Relaxed surfaces of MgSn3Pt2 (P-4m2)

Miller indices refer to the conventional cell with roughly a = 4.5 Å, c = 6.4 Å. A slab's termination, or an adsorbate's site, needn't be the most stable one. Unless it was free, the lattice is the bulk crystal's, which may come from another functional.

A (101) slab (3 Mg, 6 Pt and 9 Sn atoms), relaxed in RPBE with the first 10 atoms held:
18
Lattice="4.5913 0 0 0 7.9645 0 0 0 23.6991" pbc="T T F"
Sn 2.296 1.35 5.812
Mg 0 5.342 6.319
Pt 0 2.684 6.915
Pt 2.296 6.691 6.947
Sn 0 0.093 7.727
Sn 2.296 3.943 7.753
Mg 0 2.671 9.662
Sn 2.296 6.653 9.662
Pt 0 0.031 10.608
Pt 2.296 3.988 10.591
Sn 2.296 1.35 11.527
Sn 0 5.318 11.568
Mg 0 0.048 13.383
Sn 2.296 4.007 13.463
Pt 2.296 1.373 14.295
Pt 0 5.339 14.337
Sn 2.296 6.723 15.157
Sn 0 2.626 15.345

A (101) slab (3 Mg, 6 Pt and 9 Sn atoms), relaxed in RPBE with the first 10 atoms held:
18
Lattice="4.5913 0 0 0 7.9645 0 0 0 23.6991" pbc="T T F"
Sn 0 2.641 5.863
Sn 2.296 6.728 6.053
Pt 2.296 1.383 6.901
Pt 0 5.345 6.884
Sn 2.296 4.016 7.748
Mg 0 0.053 7.818
Sn 2.296 1.348 9.662
Sn 0 5.33 9.662
Pt 0 0.031 10.591
Pt 2.296 3.988 10.608
Mg 0 2.688 11.519
Sn 2.296 6.663 11.468
Sn 0 0.107 13.449
Sn 2.296 3.957 13.432
Pt 2.296 6.703 14.196
Pt 0 2.697 14.267
Mg 0 5.358 14.849
Sn 2.296 1.359 15.362

A (101) slab with O added as an adsorbate (6 Mg, 1 O, 12 Pt and 18 Sn atoms), relaxed in RPBE with the first 20 atoms held:
37
Lattice="-9.1826 0 0 -4.5913 -7.9645 0 0 0 23.6991" pbc="T T F"
Sn -9.183 -5.323 5.863
Sn -4.591 -5.323 5.863
Sn -6.887 -1.236 6.053
Sn -2.296 -1.236 6.053
Pt -11.478 -6.581 6.901
Pt -6.887 -6.581 6.901
Pt -9.183 -2.619 6.884
Pt -4.591 -2.619 6.884
Sn -6.887 -3.949 7.748
Sn -2.296 -3.949 7.748
Mg -9.183 -7.912 7.818
Mg -4.591 -7.912 7.818
Sn -11.478 -6.617 9.662
Sn -6.887 -6.617 9.662
Sn -9.183 -2.635 9.662
Sn -4.591 -2.635 9.662
Pt -9.183 -7.934 10.591
Pt -4.591 -7.934 10.591
Pt -6.887 -3.977 10.608
Pt -2.296 -3.977 10.608
Mg -9.115 -5.292 11.48
Mg -4.659 -5.292 11.48
Sn -6.887 -1.315 11.458
Sn -2.296 -1.275 11.544
Sn -11.478 -4.507 13.289
Sn -13.668 -7.876 13.431
Sn -9.289 -7.876 13.431
Sn -6.887 -3.984 13.456
Pt -6.887 -1.367 14.218
Pt -9.127 -5.323 14.267
Pt -4.647 -5.323 14.267
Pt -2.296 -0.746 14.255
Mg -9.466 -2.669 14.845
Mg -4.308 -2.669 14.845
O -2.296 -2.975 14.861
Sn -11.478 -6.754 15.503
Sn -6.887 -6.375 15.518

A (101) slab with CO added as an adsorbate (1 C, 6 Mg, 1 O, 12 Pt and 18 Sn atoms), relaxed in RPBE with the first 20 atoms held:
38
Lattice="-9.1826 0 0 -4.5913 -7.9645 0 0 0 23.6991" pbc="T T F"
Sn -9.183 -5.323 5.863
Sn -4.591 -5.323 5.863
Sn -6.887 -1.236 6.053
Sn -2.296 -1.236 6.053
Pt -11.478 -6.581 6.901
Pt -6.887 -6.581 6.901
Pt -9.183 -2.619 6.884
Pt -4.591 -2.619 6.884
Sn -6.887 -3.949 7.748
Sn -2.296 -3.949 7.748
Mg -9.183 -7.912 7.818
Mg -4.591 -7.912 7.818
Sn -11.478 -6.617 9.662
Sn -6.887 -6.617 9.662
Sn -9.183 -2.635 9.662
Sn -4.591 -2.635 9.662
Pt -9.183 -7.934 10.591
Pt -4.591 -7.934 10.591
Pt -6.887 -3.977 10.608
Pt -2.296 -3.977 10.608
Mg -9.179 -5.297 11.509
Mg -4.595 -5.297 11.509
Sn -6.887 -1.288 11.455
Sn -2.296 -1.307 11.665
Sn -11.478 -4.061 13.42
Sn -6.887 -4.006 13.365
Sn -9.13 -7.891 13.475
Sn -4.644 -7.891 13.475
Pt -9.173 -5.286 14.247
Pt -4.601 -5.286 14.247
Pt -6.887 -1.248 14.164
Pt -2.296 -1.356 14.602
Mg -9.105 -2.659 14.848
Mg -4.669 -2.659 14.849
Sn -11.478 -6.622 15.353
Sn -6.887 -6.39 15.446
C -2.295 -1.61 16.482
O -2.295 -1.759 17.642

A (101) slab with CO added as an adsorbate (1 C, 6 Mg, 1 O, 12 Pt and 18 Sn atoms), relaxed in RPBE with the first 20 atoms held:
38
Lattice="-9.1826 0 0 -4.5913 -7.9645 0 0 0 23.6991" pbc="T T F"
Sn -11.478 -6.615 5.812
Sn -6.887 -6.615 5.812
Mg -9.183 -2.622 6.319
Mg -4.591 -2.622 6.319
Pt -9.183 -5.281 6.915
Pt -4.591 -5.281 6.915
Pt -6.887 -1.273 6.947
Pt -2.296 -1.273 6.947
Sn -9.183 -7.871 7.727
Sn -4.591 -7.871 7.727
Sn -11.478 -4.021 7.753
Sn -6.887 -4.021 7.753
Mg -9.183 -5.293 9.662
Mg -4.591 -5.293 9.662
Sn -6.887 -1.311 9.662
Sn -2.296 -1.311 9.662
Pt -9.183 -7.934 10.608
Pt -4.591 -7.934 10.608
Pt -6.887 -3.977 10.591
Pt -2.296 -3.977 10.591
Sn -11.469 -6.613 11.505
Sn -6.896 -6.613 11.505
Sn -9.182 -2.648 11.545
Sn -4.591 -2.633 11.676
Mg -4.591 -7.911 13.274
Mg -9.183 -7.927 13.4
Sn -6.878 -3.935 13.493
Sn -2.303 -3.935 13.493
Pt -11.476 -6.577 14.253
Pt -6.889 -6.577 14.253
Pt -9.182 -2.614 14.304
Pt -4.59 -2.605 14.577
Sn -7.05 -1.14 15.184
Sn -2.131 -1.139 15.183
Sn -9.182 -5.34 15.343
Sn -4.591 -5.593 15.4
C -4.587 -2.687 16.488
O -4.589 -2.627 17.652

A (101) slab (6 Mg, 12 Pt and 18 Sn atoms), relaxed in RPBE with the first 20 atoms held:
36
Lattice="-9.1826 0 0 -4.5913 -7.9645 0 0 0 23.6991" pbc="T T F"
Sn -9.183 -5.323 5.863
Sn -4.591 -5.323 5.863
Sn -6.887 -1.236 6.053
Sn -2.296 -1.236 6.053
Pt -11.478 -6.581 6.901
Pt -6.887 -6.581 6.901
Pt -9.183 -2.619 6.884
Pt -4.591 -2.619 6.884
Sn -6.887 -3.949 7.748
Sn -2.296 -3.949 7.748
Mg -9.183 -7.912 7.818
Mg -4.591 -7.912 7.818
Sn -11.478 -6.617 9.662
Sn -6.887 -6.617 9.662
Sn -9.183 -2.635 9.662
Sn -4.591 -2.635 9.662
Pt -9.183 -7.934 10.591
Pt -4.591 -7.934 10.591
Pt -6.887 -3.977 10.608
Pt -2.296 -3.977 10.608
Mg -9.182 -5.281 11.537
Mg -4.592 -5.281 11.537
Sn -6.887 -1.301 11.476
Sn -2.296 -1.3 11.478
Sn -11.478 -4.001 13.447
Sn -6.887 -4 13.449
Sn -9.184 -7.867 13.462
Sn -4.59 -7.867 13.462
Pt -6.887 -1.255 14.197
Pt -2.296 -1.257 14.201
Pt -9.182 -5.27 14.273
Pt -4.592 -5.27 14.273
Mg -9.183 -2.601 14.839
Mg -4.591 -2.601 14.839
Sn -6.887 -6.608 15.347
Sn -11.478 -6.605 15.351
